Relaxed structures from a DFT study of an adatom of H on free-standing monolayer WS2 (2H) under 2% biaxial compression

They can include metastable forms and reference structures, such as a clean host or a free molecule. Learned potentials proposed many of the starting structures, and made any amorphous part.

A slab (HS72W36, charge +2, net moment 1 μB), relaxed in r2SCAN+rVV10:
109
Lattice="18.6395 0 0 -9.3197 16.1423 0 0 0 19" pbc="T T F"
S 0.003 1.798 7.287
S 3.109 1.793 7.284
S 6.212 1.792 7.275
S 9.32 1.797 7.277
S 12.429 1.793 7.284
S 15.528 1.796 7.287
S -1.551 4.48 7.283
S 1.554 4.482 7.279
S 4.66 4.486 7.276
S 7.77 4.484 7.275
S 10.871 4.481 7.277
S 13.977 4.485 7.282
S -3.108 7.171 7.275
S 0 7.175 7.276
S 3.111 7.173 7.276
S 6.213 7.172 7.278
S 9.319 7.176 7.277
S 12.428 7.173 7.276
S -4.662 9.867 7.275
S -1.55 9.864 7.273
S 1.554 9.863 7.276
S 4.661 9.865 7.28
S 7.769 9.864 7.286
S 10.87 9.861 7.281
S 6.211 12.548 7.289
S -6.214 12.556 7.284
S -3.108 12.554 7.275
S 0.001 12.558 7.275
S 3.112 12.556 7.283
S 9.321 12.551 7.286
S -7.762 15.245 7.285
S -4.659 15.249 7.279
S -1.55 15.246 7.275
S 1.552 15.245 7.281
S 4.655 15.249 7.288
S 7.768 15.245 7.334
W 0.042 0.024 8.883
W 6.218 -0.001 8.863
W 9.318 0.004 8.864
W 12.418 0.001 8.874
W 15.495 0.022 8.884
W 1.558 2.696 8.872
W 4.665 2.694 8.865
W 7.764 2.69 8.862
W 10.873 2.689 8.866
W 13.977 2.697 8.874
W 17.083 2.691 8.875
W -3.105 5.381 8.866
W 0.004 5.383 8.865
W 3.106 5.381 8.864
W 6.217 5.378 8.863
W 9.32 5.383 8.863
W 12.421 5.382 8.864
W -4.658 8.073 8.862
W -1.556 8.07 8.861
W 1.557 8.068 8.862
W 4.661 8.071 8.864
W 7.765 8.067 8.867
W 10.875 8.066 8.865
W -3.104 10.759 8.86
W 0.001 10.764 8.861
W 3.105 10.759 8.866
W 6.211 10.752 8.875
W 9.325 10.759 8.874
W 12.425 10.757 8.866
W 1.554 13.449 8.866
W 7.767 13.405 8.884
W -7.766 13.45 8.875
W -4.655 13.456 8.865
W -1.555 13.451 8.861
W 4.659 13.453 8.876
W -6.209 16.14 8.872
S 7.769 4.483 10.45
S -3.107 7.175 10.45
S -0.001 7.179 10.448
S -4.657 9.865 10.45
S -1.551 9.864 10.447
S 1.55 9.861 10.448
S -3.105 12.551 10.448
S -0.003 12.555 10.449
S -1.551 15.244 10.449
S 7.77 15.246 10.368
S 0.008 1.818 10.467
S 3.118 1.798 10.455
S 6.215 1.792 10.451
S 9.316 1.796 10.45
S 12.42 1.798 10.459
S 15.524 1.816 10.469
S -1.55 4.492 10.454
S 1.557 4.492 10.455
S 4.662 4.488 10.45
S 10.87 4.484 10.451
S 13.975 4.495 10.453
S 3.109 7.174 10.45
S 6.211 7.169 10.451
S 9.32 7.173 10.452
S 12.43 7.174 10.45
S 4.653 9.858 10.456
S 7.769 9.854 10.458
S 10.878 9.854 10.455
S 6.197 12.535 10.468
S 9.336 12.538 10.47
S -6.203 12.551 10.452
S 3.102 12.55 10.455
S -7.743 15.239 10.469
S -4.649 15.246 10.453
S 1.542 15.242 10.454
S 4.635 15.243 10.469
H 7.775 15.249 11.727

A slab (HS72W36, charge +1), relaxed in r2SCAN+rVV10:
109
Lattice="18.6395 0 0 -9.3197 16.1423 0 0 0 19" pbc="T T F"
S 0.005 1.799 7.29
S 3.108 1.794 7.29
S 6.214 1.795 7.282
S 9.32 1.795 7.283
S 12.426 1.794 7.29
S 15.528 1.799 7.29
S -1.553 4.482 7.289
S 1.556 4.484 7.286
S 4.661 4.483 7.282
S 7.767 4.484 7.281
S 10.872 4.483 7.283
S 13.977 4.484 7.286
S -3.107 7.173 7.282
S 0.001 7.173 7.282
S 3.108 7.174 7.282
S 6.214 7.173 7.283
S 9.319 7.173 7.283
S 12.426 7.174 7.282
S -4.661 9.864 7.282
S -1.553 9.864 7.281
S 1.555 9.864 7.282
S 4.661 9.862 7.286
S 7.767 9.864 7.29
S 10.873 9.862 7.286
S 6.211 12.548 7.29
S 9.323 12.548 7.291
S -6.214 12.556 7.289
S -3.107 12.556 7.282
S 0.001 12.556 7.282
S 3.108 12.556 7.289
S -7.759 15.247 7.29
S -4.658 15.247 7.286
S -1.553 15.246 7.282
S 1.552 15.247 7.286
S 4.653 15.247 7.291
S 7.767 15.245 7.333
W 0.04 0.023 8.884
W 3.115 0 8.877
W 6.216 0.002 8.869
W 9.318 0.002 8.869
W 12.419 0 8.877
W 15.493 0.023 8.884
W -1.553 2.691 8.878
W 1.557 2.697 8.877
W 4.663 2.692 8.871
W 7.767 2.691 8.868
W 10.87 2.692 8.871
W 13.976 2.697 8.877
W -3.108 5.382 8.87
W 0.002 5.382 8.87
W 3.11 5.382 8.869
W 6.214 5.38 8.868
W 9.319 5.38 8.868
W 12.424 5.382 8.869
W -4.66 8.071 8.867
W -1.553 8.071 8.866
W 1.554 8.071 8.867
W 4.661 8.068 8.869
W 7.767 8.067 8.871
W 10.873 8.068 8.869
W -6.212 10.759 8.87
W -3.106 10.761 8.866
W 0 10.761 8.866
W 3.106 10.759 8.871
W 6.209 10.755 8.877
W 9.324 10.755 8.877
W 7.767 13.406 8.884
W -7.765 13.451 8.878
W -4.657 13.453 8.87
W -1.553 13.452 8.867
W 1.551 13.453 8.87
W 4.659 13.451 8.878
S 7.767 15.246 10.363
S 0.008 1.816 10.47
S 3.115 1.798 10.46
S 6.217 1.795 10.455
S 9.317 1.795 10.455
S 12.418 1.798 10.46
S 15.525 1.816 10.47
S -1.553 4.492 10.457
S 1.558 4.493 10.458
S 4.663 4.486 10.455
S 7.767 4.484 10.454
S 10.871 4.486 10.455
S 13.975 4.493 10.458
S -3.106 7.177 10.453
S 0 7.177 10.453
S 3.106 7.174 10.454
S 6.213 7.171 10.455
S 9.32 7.171 10.455
S 12.427 7.174 10.454
S -4.657 9.863 10.453
S -1.553 9.864 10.451
S 1.551 9.863 10.453
S 4.654 9.856 10.458
S 7.767 9.855 10.46
S 10.879 9.856 10.458
S 6.198 12.537 10.47
S 9.336 12.537 10.47
S -6.206 12.551 10.457
S -3.104 12.553 10.453
S -0.002 12.553 10.453
S 3.1 12.551 10.457
S -7.743 15.241 10.47
S -4.649 15.244 10.458
S -1.553 15.245 10.454
S 1.543 15.244 10.458
S 4.637 15.241 10.47
H 7.768 15.246 11.719

A slab (HS72W36, charge +1), relaxed in r2SCAN+rVV10:
109
Lattice="18.6395 0 0 -9.3197 16.1423 0 0 0 19" pbc="T T F"
S 6.21 1.794 7.75
S 9.321 1.794 7.747
S 4.659 4.48 7.75
S 7.767 4.483 7.744
S 10.874 4.483 7.747
S -3.106 7.171 7.749
S 3.108 7.172 7.747
S 6.215 7.174 7.746
S 9.32 7.175 7.747
S 12.426 7.174 7.748
S -4.662 9.866 7.75
S -1.553 9.864 7.746
S 1.557 9.866 7.748
S 0.004 12.557 7.748
S -1.554 15.247 7.748
S 0 1.775 7.797
S 3.1 1.789 7.767
S 12.431 1.794 7.759
S 15.537 1.786 7.782
S -1.553 4.474 7.766
S 1.552 4.475 7.761
S 13.981 4.479 7.757
S 0.001 7.169 7.75
S 4.664 9.867 7.752
S 7.77 9.868 7.758
S 10.87 9.867 7.757
S -6.221 12.559 7.766
S -3.11 12.557 7.751
S 3.118 12.561 7.761
S 6.226 12.562 7.78
S 9.315 12.561 7.782
S -4.667 15.248 7.761
S 1.558 15.247 7.753
S 7.765 15.244 7.823
S -7.782 15.253 7.797
S 4.673 15.252 7.78
W 6.216 0.002 9.337
W 9.319 0.002 9.333
W 12.42 0.004 9.348
W 4.662 2.691 9.342
W 7.767 2.691 9.331
W 10.871 2.692 9.336
W -3.109 5.382 9.342
W 0.001 5.381 9.343
W 3.11 5.381 9.337
W 6.215 5.38 9.331
W 9.319 5.38 9.331
W 12.424 5.381 9.335
W -4.66 8.07 9.333
W -1.553 8.071 9.333
W 1.555 8.071 9.332
W 4.661 8.068 9.333
W 7.768 8.067 9.335
W 10.873 8.068 9.335
W -6.212 10.758 9.342
W -3.106 10.761 9.333
W 0.001 10.762 9.332
W 3.108 10.761 9.338
W 6.214 10.753 9.348
W -4.658 13.452 9.344
W -1.552 13.453 9.333
W 1.554 13.453 9.338
W 0 -0.001 9.396
W 3.114 0.004 9.361
W 15.522 0.016 9.387
W 1.561 2.694 9.361
W 13.976 2.693 9.354
W 17.081 2.692 9.368
W 9.321 10.756 9.354
W 7.775 13.432 9.387
W 10.873 13.445 9.368
W 4.663 13.453 9.36
S 3.122 1.802 10.942
S 6.22 1.795 10.922
S 9.317 1.795 10.919
S 12.413 1.8 10.932
S -1.556 4.501 10.936
S 1.561 4.5 10.932
S 4.666 4.488 10.922
S 7.767 4.484 10.917
S 10.869 4.486 10.919
S 13.973 4.495 10.928
S -3.107 7.18 10.921
S 0.001 7.181 10.921
S 3.108 7.176 10.919
S 6.213 7.17 10.918
S 9.32 7.169 10.919
S 12.427 7.174 10.92
S 7.766 9.849 10.931
S -4.655 9.861 10.921
S -1.552 9.865 10.917
S 1.552 9.863 10.918
S 4.655 9.854 10.924
S 10.88 9.852 10.928
S -6.199 12.543 10.936
S 3.099 12.55 10.93
S 6.197 12.523 10.95
S -3.1 12.552 10.921
S -0.001 12.553 10.919
S -4.642 15.243 10.932
S -1.55 15.245 10.919
S 1.542 15.245 10.925
S 0.007 1.847 10.961
S 15.518 1.818 10.96
S 9.334 12.529 10.96
S -7.716 15.224 10.961
S 4.625 15.247 10.95
S 7.616 15.157 11.067
H 8.861 15.873 11.256

A slab (HS72W36, net moment 1 μB), relaxed in r2SCAN+rVV10:
109
Lattice="18.6395 0 0 -9.3197 16.1423 0 0 0 19" pbc="T T F"
S 9.314 1.794 7.349
S 12.422 1.796 7.342
S 15.533 1.807 7.333
S 10.87 4.488 7.349
S 13.98 4.491 7.347
S 1.547 15.242 7.347
S 4.649 15.239 7.333
S 0.003 1.776 7.387
S 3.101 1.791 7.373
S 6.208 1.794 7.36
S -1.547 4.477 7.365
S 1.553 4.477 7.373
S 4.657 4.483 7.365
S 7.762 4.486 7.356
S -3.103 7.175 7.357
S 0.003 7.171 7.365
S 3.108 7.174 7.368
S 6.212 7.177 7.365
S 9.317 7.179 7.36
S 12.426 7.178 7.355
S -4.66 9.867 7.361
S -1.551 9.863 7.36
S 1.558 9.863 7.365
S 4.666 9.869 7.373
S 7.766 9.871 7.372
S 10.871 9.869 7.365
S -6.218 12.558 7.371
S -3.109 12.555 7.361
S 0.001 12.552 7.357
S 3.116 12.554 7.365
S 6.23 12.561 7.387
S 9.313 12.564 7.391
S -7.777 15.247 7.391
S -4.664 15.245 7.365
S -1.557 15.244 7.355
S 7.783 15.236 7.397
W 6.215 -0.001 8.944
W 9.319 0 8.935
W 12.421 0 8.927
W 15.509 0.014 8.89
W 7.766 2.691 8.939
W 10.87 2.692 8.93
W 13.977 2.695 8.927
W 6.213 5.381 8.947
W 9.319 5.381 8.939
W 12.426 5.381 8.935
W 15.532 5.379 8.94
W -4.659 8.07 8.942
W -1.552 8.07 8.946
W 10.874 8.07 8.944
W -3.105 10.76 8.945
W 0.002 10.761 8.946
W -1.552 13.451 8.942
W 1.554 13.454 8.94
W 3.113 0 8.958
W 1.553 2.687 8.964
W 4.66 2.69 8.951
W 17.081 2.68 8.95
W -0.001 5.379 8.952
W 3.107 5.38 8.953
W 1.554 8.071 8.951
W 4.661 8.071 8.953
W 7.767 8.071 8.951
W -6.211 10.76 8.951
W 3.107 10.763 8.952
W 6.216 10.763 8.964
W 9.323 10.756 8.958
W -7.761 13.449 8.97
W -4.658 13.451 8.951
W 4.666 13.461 8.951
W 7.775 13.457 8.998
W 9.32 16.132 8.998
S 3.114 1.795 10.544
S 6.219 1.793 10.529
S 9.323 1.794 10.519
S 12.424 1.795 10.51
S 15.52 1.78 10.513
S -1.561 4.48 10.53
S 1.553 4.488 10.54
S 4.663 4.484 10.535
S 7.77 4.482 10.526
S 10.874 4.481 10.519
S 13.976 4.48 10.52
S -3.107 7.171 10.527
S -0.002 7.175 10.535
S 3.106 7.174 10.537
S 6.215 7.172 10.535
S 9.323 7.169 10.529
S 12.428 7.169 10.525
S -4.655 9.86 10.53
S -1.552 9.864 10.53
S 1.552 9.866 10.535
S 4.656 9.863 10.54
S 7.769 9.858 10.544
S 10.881 9.855 10.537
S -6.2 12.548 10.544
S -3.1 12.553 10.53
S 0.003 12.558 10.527
S 3.106 12.564 10.53
S -4.648 15.244 10.537
S -1.548 15.246 10.525
S 1.555 15.25 10.52
S 4.666 15.263 10.513
S -0.005 1.808 10.555
S 9.336 12.534 10.556
S 6.198 12.552 10.555
S -7.74 15.242 10.557
S 7.843 15.201 10.684
H 8.738 14.684 11.667

A slab (HS72W36, net moment 1 μB), relaxed in r2SCAN+rVV10:
109
Lattice="18.6395 0 0 -9.3197 16.1423 0 0 0 19" pbc="T T F"
S 9.319 7.173 7.346
S 7.756 9.862 7.336
S 10.883 9.862 7.336
S 0 1.792 7.374
S 3.104 1.794 7.368
S 6.211 1.792 7.363
S 9.319 1.792 7.36
S 12.428 1.792 7.363
S 15.535 1.794 7.368
S -1.552 4.486 7.364
S 1.552 4.486 7.364
S 4.657 4.485 7.358
S 7.764 4.482 7.352
S 10.875 4.482 7.352
S 13.982 4.485 7.358
S -3.105 7.181 7.36
S 0 7.181 7.363
S 3.105 7.181 7.36
S 6.207 7.175 7.35
S 12.432 7.175 7.35
S -4.663 9.877 7.368
S -1.555 9.873 7.368
S 1.554 9.873 7.368
S 4.663 9.877 7.368
S -6.227 12.57 7.39
S -3.114 12.562 7.376
S 0 12.56 7.371
S 3.113 12.562 7.376
S 6.226 12.57 7.39
S 9.319 12.579 7.4
S -7.771 15.24 7.393
S -4.665 15.246 7.375
S -1.555 15.246 7.368
S 1.555 15.246 7.368
S 4.664 15.246 7.375
S 7.77 15.24 7.393
W 4.66 2.696 8.947
W 7.766 2.693 8.942
W 10.873 2.693 8.942
W 13.979 2.696 8.947
W -3.107 5.386 8.945
W 0 5.387 8.948
W 3.107 5.386 8.945
W 6.213 5.384 8.938
W 9.319 5.381 8.933
W 12.426 5.384 8.938
W -4.662 8.074 8.943
W -1.554 8.076 8.949
W 1.554 8.076 8.949
W 4.662 8.074 8.943
W 7.764 8.07 8.93
W 10.875 8.07 8.93
W 9.319 10.738 8.893
W 0 0.01 8.972
W 3.11 0.009 8.961
W 6.213 0.004 8.954
W 9.319 0.003 8.95
W 12.426 0.004 8.954
W 15.529 0.009 8.961
W -1.554 2.697 8.954
W 1.553 2.696 8.954
W -3.108 10.765 8.955
W 0 10.765 8.954
W 3.108 10.765 8.955
W 6.224 10.766 8.953
W 12.414 10.766 8.953
W -4.663 13.457 8.967
W -1.554 13.456 8.956
W 1.554 13.456 8.956
W 4.662 13.457 8.967
W 7.775 13.462 9.001
W 10.864 13.462 9.001
S 0 1.812 10.546
S 3.111 1.809 10.539
S 6.216 1.802 10.532
S 9.319 1.801 10.53
S 12.423 1.802 10.532
S 15.528 1.809 10.539
S -1.555 4.494 10.533
S 1.555 4.494 10.533
S 4.663 4.492 10.528
S 7.768 4.489 10.523
S 10.871 4.489 10.523
S 13.976 4.492 10.528
S -3.11 7.179 10.53
S 0 7.179 10.533
S 3.11 7.179 10.53
S 6.218 7.177 10.523
S 9.319 7.175 10.513
S 12.421 7.177 10.523
S -4.668 9.863 10.533
S -1.554 9.866 10.538
S 1.554 9.866 10.538
S 4.667 9.863 10.533
S 7.784 9.864 10.517
S 10.854 9.864 10.516
S -3.104 12.556 10.543
S 0 12.558 10.54
S 3.103 12.556 10.543
S -4.655 15.255 10.547
S -1.552 15.251 10.538
S 1.551 15.251 10.538
S 4.655 15.255 10.547
S -6.204 12.547 10.558
S 6.203 12.547 10.558
S -7.757 15.274 10.56
S 7.756 15.274 10.559
S 9.319 12.651 10.686
H 9.32 13.687 11.664

A slab (HS72W36, net moment 1 μB), relaxed in r2SCAN+rVV10:
109
Lattice="18.6395 0 0 -9.3197 16.1423 0 0 0 19" pbc="T T F"
S 6.211 7.157 7.347
S 9.322 7.157 7.347
S 4.654 9.849 7.346
S 7.767 9.848 7.341
S 10.879 9.85 7.346
S 6.202 12.537 7.332
S 9.331 12.537 7.332
S -0.004 1.771 7.39
S 3.102 1.778 7.371
S 6.211 1.779 7.364
S 9.322 1.779 7.364
S 12.431 1.778 7.371
S 15.538 1.771 7.39
S -1.553 4.466 7.37
S 1.551 4.468 7.364
S 4.658 4.467 7.358
S 7.767 4.467 7.355
S 10.876 4.467 7.358
S 13.983 4.468 7.364
S -3.105 7.161 7.359
S -0.001 7.161 7.359
S 3.104 7.16 7.353
S 12.43 7.16 7.353
S -4.658 9.855 7.356
S -1.553 9.855 7.359
S 1.552 9.855 7.356
S -3.107 12.547 7.363
S 0.001 12.547 7.363
S -6.216 12.552 7.364
S 3.11 12.552 7.364
S -7.78 15.245 7.386
S -4.666 15.236 7.371
S -1.553 15.235 7.367
S 1.56 15.236 7.371
S 4.674 15.245 7.386
S 7.767 15.253 7.396
W 4.66 2.678 8.949
W 7.767 2.678 8.946
W 10.873 2.678 8.949
W 0 5.371 8.949
W 3.107 5.37 8.943
W 6.213 5.368 8.938
W 9.32 5.368 8.938
W 12.426 5.37 8.943
W 15.533 5.371 8.949
W -1.553 8.061 8.943
W 1.554 8.061 8.94
W 4.66 8.059 8.933
W 7.767 8.056 8.928
W 10.873 8.059 8.934
W 13.979 8.061 8.94
W 3.109 10.749 8.939
W 6.211 10.745 8.925
W 9.322 10.745 8.925
W 12.425 10.749 8.939
W -3.107 10.751 8.944
W 0.001 10.751 8.944
W -1.553 13.44 8.95
W 4.671 13.441 8.949
W 7.767 13.412 8.889
W 10.862 13.441 8.949
W 1.557 2.684 8.957
W 13.977 2.684 8.957
W 17.086 2.684 8.969
W -4.661 13.44 8.951
W 1.555 13.44 8.951
W -6.216 16.132 8.962
W -3.107 16.131 8.952
W 0.001 16.131 8.952
W 3.11 16.132 8.962
W 6.222 16.136 8.997
W 9.311 16.136 8.997
S 3.112 1.787 10.543
S 6.215 1.784 10.534
S 9.318 1.784 10.534
S 12.422 1.787 10.543
S -1.553 4.487 10.542
S 1.558 4.483 10.535
S 4.663 4.477 10.528
S 7.767 4.476 10.525
S 10.871 4.477 10.528
S 13.975 4.483 10.535
S -3.108 7.169 10.529
S 0.002 7.169 10.529
S 3.11 7.167 10.523
S 6.216 7.164 10.518
S 9.318 7.164 10.518
S 12.423 7.167 10.524
S 7.767 9.85 10.509
S -4.663 9.854 10.526
S -1.553 9.854 10.529
S 1.557 9.854 10.525
S 4.665 9.852 10.518
S 10.868 9.852 10.519
S -6.22 12.538 10.529
S -3.107 12.541 10.534
S 0.001 12.541 10.534
S 3.114 12.538 10.529
S 6.232 12.539 10.512
S 9.302 12.539 10.512
S -4.657 15.231 10.539
S -1.553 15.233 10.536
S 1.551 15.231 10.539
S 0.011 1.806 10.555
S 15.523 1.806 10.555
S -7.756 15.222 10.554
S 4.65 15.222 10.554
S 7.767 15.323 10.684
H 17.086 0.213 11.668

A slab (HS72W36, charge +1), relaxed in HSE06:
109
Lattice="18.5744 0 0 -9.2872 16.0859 0 0 0 19" pbc="T T F"
S 0.005 1.792 7.297
S 3.096 1.788 7.296
S 6.192 1.788 7.288
S 9.287 1.788 7.288
S 12.383 1.788 7.295
S 15.475 1.793 7.297
S -1.547 4.467 7.294
S 1.55 4.469 7.292
S 4.645 4.468 7.288
S 7.74 4.468 7.287
S 10.834 4.468 7.288
S 13.929 4.469 7.291
S -3.096 7.149 7.287
S 0.001 7.149 7.288
S 3.097 7.149 7.288
S 6.193 7.148 7.288
S 9.287 7.148 7.288
S 12.382 7.149 7.288
S -4.644 9.83 7.288
S -1.548 9.83 7.286
S 1.549 9.83 7.287
S 4.644 9.828 7.291
S 7.74 9.83 7.295
S 10.835 9.828 7.291
S -6.192 12.512 7.295
S -3.096 12.512 7.288
S 0.001 12.512 7.287
S 3.097 12.512 7.294
S 6.189 12.505 7.296
S 9.291 12.504 7.296
S -7.732 15.193 7.298
S -4.641 15.194 7.292
S -1.548 15.193 7.288
S 1.546 15.194 7.291
S 4.637 15.194 7.297
S 7.74 15.192 7.34
W 0.039 0.022 8.887
W 3.104 0 8.879
W 6.194 0.002 8.87
W 9.285 0.002 8.87
W 12.376 0 8.877
W 15.44 0.022 8.885
W -1.547 2.682 8.88
W 1.552 2.688 8.879
W 4.647 2.683 8.872
W 7.74 2.682 8.868
W 10.833 2.683 8.871
W 13.928 2.688 8.878
W -3.097 5.364 8.871
W 0.002 5.364 8.871
W 3.099 5.363 8.87
W 6.193 5.361 8.868
W 9.287 5.361 8.868
W 12.38 5.363 8.869
W -4.644 8.043 8.868
W -1.548 8.043 8.867
W 1.548 8.043 8.868
W 4.644 8.04 8.87
W 7.74 8.039 8.871
W 10.835 8.04 8.87
W -6.19 10.721 8.871
W -3.095 10.724 8.867
W 0 10.724 8.867
W 3.095 10.721 8.871
W 6.187 10.717 8.877
W 9.292 10.717 8.878
W -7.738 13.404 8.88
W -4.641 13.405 8.872
W -1.547 13.405 8.868
W 1.545 13.406 8.871
W 4.643 13.404 8.879
W 7.74 13.36 8.885
S 7.74 4.468 10.449
S 3.096 7.15 10.45
S 12.384 7.149 10.45
S -3.095 7.152 10.449
S 0 7.153 10.449
S -4.64 9.829 10.449
S -1.548 9.83 10.447
S 1.545 9.829 10.449
S -3.092 12.51 10.449
S -0.002 12.51 10.449
S -1.547 15.192 10.45
S 7.739 15.191 10.363
S 0.008 1.811 10.467
S 3.104 1.792 10.457
S 6.195 1.789 10.451
S 9.285 1.789 10.451
S 12.375 1.792 10.456
S 15.471 1.811 10.466
S -1.548 4.477 10.453
S 1.553 4.479 10.454
S 4.647 4.47 10.451
S 10.833 4.47 10.45
S 13.926 4.478 10.453
S 6.191 7.146 10.451
S 9.288 7.146 10.451
S 4.637 9.822 10.453
S 7.739 9.82 10.456
S 10.842 9.821 10.454
S -6.184 12.507 10.454
S 3.089 12.507 10.453
S 6.176 12.493 10.465
S 9.303 12.492 10.466
S -7.714 15.187 10.467
S -4.632 15.191 10.454
S 1.538 15.191 10.453
S 4.62 15.187 10.465
H 7.735 15.191 11.714

A slab (HS72W36, net moment 1 μB), relaxed in HSE06:
109
Lattice="18.5744 0 0 -9.2872 16.0859 0 0 0 19" pbc="T T F"
S 12.378 1.79 7.35
S 15.48 1.805 7.338
S 4.629 15.182 7.338
S 0.004 1.768 7.401
S 3.09 1.785 7.385
S 6.185 1.788 7.37
S 9.28 1.788 7.358
S -1.542 4.462 7.375
S 1.547 4.461 7.384
S 4.64 4.468 7.377
S 7.734 4.471 7.367
S 10.831 4.474 7.358
S 13.931 4.477 7.356
S 0.003 7.146 7.376
S 3.097 7.149 7.379
S -3.093 7.15 7.367
S 6.19 7.153 7.377
S 9.284 7.155 7.37
S 12.382 7.154 7.365
S -4.645 9.833 7.371
S -1.546 9.829 7.371
S 1.552 9.829 7.376
S 4.65 9.835 7.384
S 7.739 9.837 7.385
S 10.832 9.836 7.377
S -6.198 12.515 7.383
S -3.099 12.511 7.371
S 0.001 12.508 7.367
S 3.104 12.509 7.375
S 6.211 12.518 7.401
S 9.279 12.522 7.406
S -7.752 15.194 7.406
S -4.65 15.192 7.377
S -1.553 15.191 7.365
S 1.54 15.188 7.356
S 7.758 15.182 7.411
W 9.286 0.001 8.939
W 12.377 0 8.929
W 15.451 0.016 8.887
W 7.738 2.682 8.944
W 10.832 2.683 8.933
W 13.928 2.686 8.929
W 9.286 5.363 8.944
W 12.382 5.363 8.939
W 15.477 5.361 8.944
W -4.643 8.042 8.947
W -1.547 13.405 8.947
W 1.548 13.407 8.945
W 3.102 0.001 8.967
W 6.193 0 8.95
W 1.548 2.678 8.971
W 4.643 2.681 8.958
W 17.023 2.672 8.956
W -0.001 5.361 8.958
W 3.095 5.362 8.96
W 6.191 5.362 8.953
W -1.547 8.042 8.951
W 1.548 8.043 8.957
W 4.644 8.043 8.96
W 7.739 8.043 8.958
W 10.836 8.042 8.95
W -6.19 10.723 8.958
W -3.094 10.723 8.951
W 0.001 10.724 8.951
W 3.096 10.725 8.958
W 6.194 10.725 8.971
W 9.29 10.718 8.967
W -7.734 13.402 8.979
W -4.642 13.404 8.958
W 4.649 13.413 8.956
W 7.748 13.41 9.01
W 9.287 16.075 9.01
S 3.103 1.79 10.547
S 6.198 1.787 10.53
S 9.29 1.788 10.519
S 12.381 1.789 10.507
S 15.465 1.771 10.51
S -1.557 4.465 10.531
S 1.547 4.473 10.543
S 4.647 4.469 10.537
S 7.743 4.466 10.527
S 10.836 4.465 10.519
S 13.927 4.463 10.519
S -3.097 7.146 10.527
S 3.095 7.15 10.539
S 6.192 7.146 10.537
S 9.29 7.144 10.53
S 12.385 7.144 10.525
S -0.003 7.15 10.536
S -4.639 9.825 10.531
S -1.547 9.83 10.531
S 1.546 9.832 10.536
S 4.639 9.829 10.543
S 7.741 9.823 10.547
S 10.843 9.82 10.538
S -6.178 12.503 10.546
S -3.089 12.51 10.532
S 0.002 12.514 10.527
S 3.094 12.521 10.531
S -4.631 15.19 10.538
S -1.542 15.193 10.526
S 1.55 15.198 10.519
S 4.651 15.212 10.51
S -0.006 1.805 10.558
S 6.173 12.508 10.558
S 9.304 12.488 10.56
S -7.711 15.189 10.56
S 7.826 15.142 10.706
H 8.724 14.623 11.662

A slab (HS72W36, charge -1), relaxed in r2SCAN+rVV10:
109
Lattice="18.6395 0 0 -9.3197 16.1423 0 0 0 19" pbc="T T F"
S 9.311 1.795 7.345
S 12.418 1.798 7.328
S 15.532 1.813 7.302
S 10.868 4.491 7.345
S 13.979 4.494 7.335
S 1.544 15.241 7.336
S 4.643 15.237 7.303
S 0.004 1.763 7.387
S 3.099 1.786 7.376
S 6.205 1.792 7.363
S -1.545 4.476 7.354
S 1.55 4.47 7.373
S 4.655 4.482 7.367
S 7.761 4.487 7.358
S -3.104 7.177 7.353
S 0.004 7.172 7.361
S 3.109 7.173 7.368
S 6.213 7.179 7.367
S 9.317 7.182 7.363
S 12.425 7.181 7.355
S -4.663 9.869 7.364
S -1.552 9.864 7.359
S 1.557 9.862 7.361
S 4.67 9.875 7.373
S 7.769 9.875 7.376
S 10.871 9.873 7.37
S -6.223 12.561 7.381
S -3.112 12.555 7.364
S -0.001 12.551 7.353
S 3.117 12.552 7.354
S 6.242 12.567 7.387
S 9.308 12.576 7.411
S -7.791 15.245 7.411
S -4.668 15.243 7.37
S -1.56 15.243 7.355
S 7.804 15.224 7.366
W 15.529 0.002 8.833
W 9.322 0 8.93
W 12.426 -0.001 8.906
W 7.766 2.69 8.939
W 10.871 2.692 8.921
W 13.98 2.691 8.906
W 17.068 2.674 8.93
W -3.107 5.378 8.929
W -0.003 5.379 8.947
W 6.212 5.381 8.948
W 9.32 5.382 8.939
W 12.428 5.379 8.93
W -4.657 8.069 8.941
W -1.552 8.07 8.942
W 1.553 8.071 8.949
W 10.876 8.072 8.947
W -3.104 10.76 8.946
W 0.002 10.761 8.943
W 3.106 10.765 8.947
W -1.55 13.451 8.941
W 1.556 13.454 8.93
W 4.665 13.475 8.931
W -3.105 16.14 8.947
W 1.552 2.681 8.965
W 4.658 2.689 8.953
W 3.104 5.379 8.953
W 4.66 8.074 8.953
W 7.767 8.074 8.953
W -6.211 10.76 8.958
W 6.221 10.768 8.965
W 9.324 10.758 8.964
W -7.759 13.448 8.989
W -4.658 13.451 8.958
W 7.781 13.495 9.027
W -6.208 16.14 8.964
W 9.29 16.108 9.026
S 15.524 1.746 10.486
S 3.111 1.793 10.548
S 6.219 1.793 10.53
S 9.327 1.793 10.515
S 12.431 1.791 10.491
S -1.565 4.469 10.516
S 1.547 4.485 10.537
S 4.66 4.484 10.536
S 7.771 4.482 10.526
S 10.877 4.478 10.515
S 13.982 4.469 10.509
S -3.106 7.165 10.522
S -0.004 7.174 10.533
S 3.105 7.175 10.535
S 6.213 7.174 10.536
S 9.323 7.169 10.53
S 12.431 7.165 10.523
S -4.652 9.857 10.532
S -1.549 9.862 10.528
S 1.552 9.868 10.533
S 4.656 9.87 10.537
S 7.769 9.862 10.548
S 10.881 9.854 10.544
S -3.096 12.553 10.532
S 0.008 12.559 10.522
S 3.113 12.573 10.517
S -4.647 15.244 10.544
S -1.543 15.246 10.523
S 1.568 15.251 10.509
S 4.697 15.277 10.486
S -0.017 1.81 10.554
S -6.195 12.545 10.555
S 9.337 12.538 10.574
S 6.19 12.562 10.554
S -7.743 15.24 10.574
S 7.901 15.168 10.779
H 8.875 14.605 11.698
